Relaxed point defects in Cu2ZnSnSe2S2 (Fmm2)

Each is one defect in a periodic cell, named by the atoms that it adds and removes. Nearby atoms may have rearranged, and its site needn't be the most stable one. Unless it was free, the lattice is the bulk crystal's, which may come from another functional.

Cu in place of one S atom (Cu13S11Se12Sn6Zn6, charge +1), relaxed in r2SCAN:
48
Lattice="-3.897 7.8771 5.5755 -3.897 7.8771 -5.5755 -7.7941 -7.8771 0" pbc="T T T"
Cu -5.902 5.906 -5.502
S -5.879 3.927 -4.397
S -9.705 4.011 -4.365
S -5.812 7.882 -4.377
Sn -8.046 0.001 -3.155
Zn -7.776 3.887 -2.965
Zn -3.952 7.868 -2.997
Sn -11.723 3.947 -2.936
Sn -3.912 3.918 -2.919
Sn -7.822 7.876 -2.907
Se -7.787 -1.983 -1.475
Se -7.768 1.975 -1.484
Se -11.636 1.868 -1.443
Se -3.891 1.869 -1.418
Se -7.782 5.806 -1.416
Se -11.64 6.01 -1.383
Se -3.871 6.008 -1.435
Se -7.761 9.948 -1.415
Cu -13.635 5.554 -0.207
Cu -9.713 -1.96 -0.018
Cu -5.867 -1.923 -0.022
Cu -9.68 1.969 -0.012
Cu -5.845 1.962 0.03
Cu -5.84 5.906 -0.004
Cu -9.674 9.834 0.047
Cu -5.805 9.836 -0.016
Cu -2.005 1.975 0.059
Cu -9.689 5.905 0.068
Cu -13.875 7.885 0.732
S -9.691 0 1.171
S -5.902 0.003 1.203
S -9.767 3.907 1.183
S -5.789 3.943 1.169
S -2.003 3.958 1.165
S -9.733 7.874 1.176
S -5.891 7.868 1.166
S -13.55 3.873 1.253
Sn -11.688 0.008 2.605
Zn -7.82 0.003 2.576
Zn -3.887 3.942 2.568
Zn -11.625 3.97 2.644
Sn -7.779 3.969 2.633
Zn -7.855 7.877 2.554
Se -7.715 1.89 4.164
Se -11.702 2.015 4.224
Se -3.937 5.853 4.186
Se -7.78 6.011 4.157
Cu -9.693 2.314 5.364
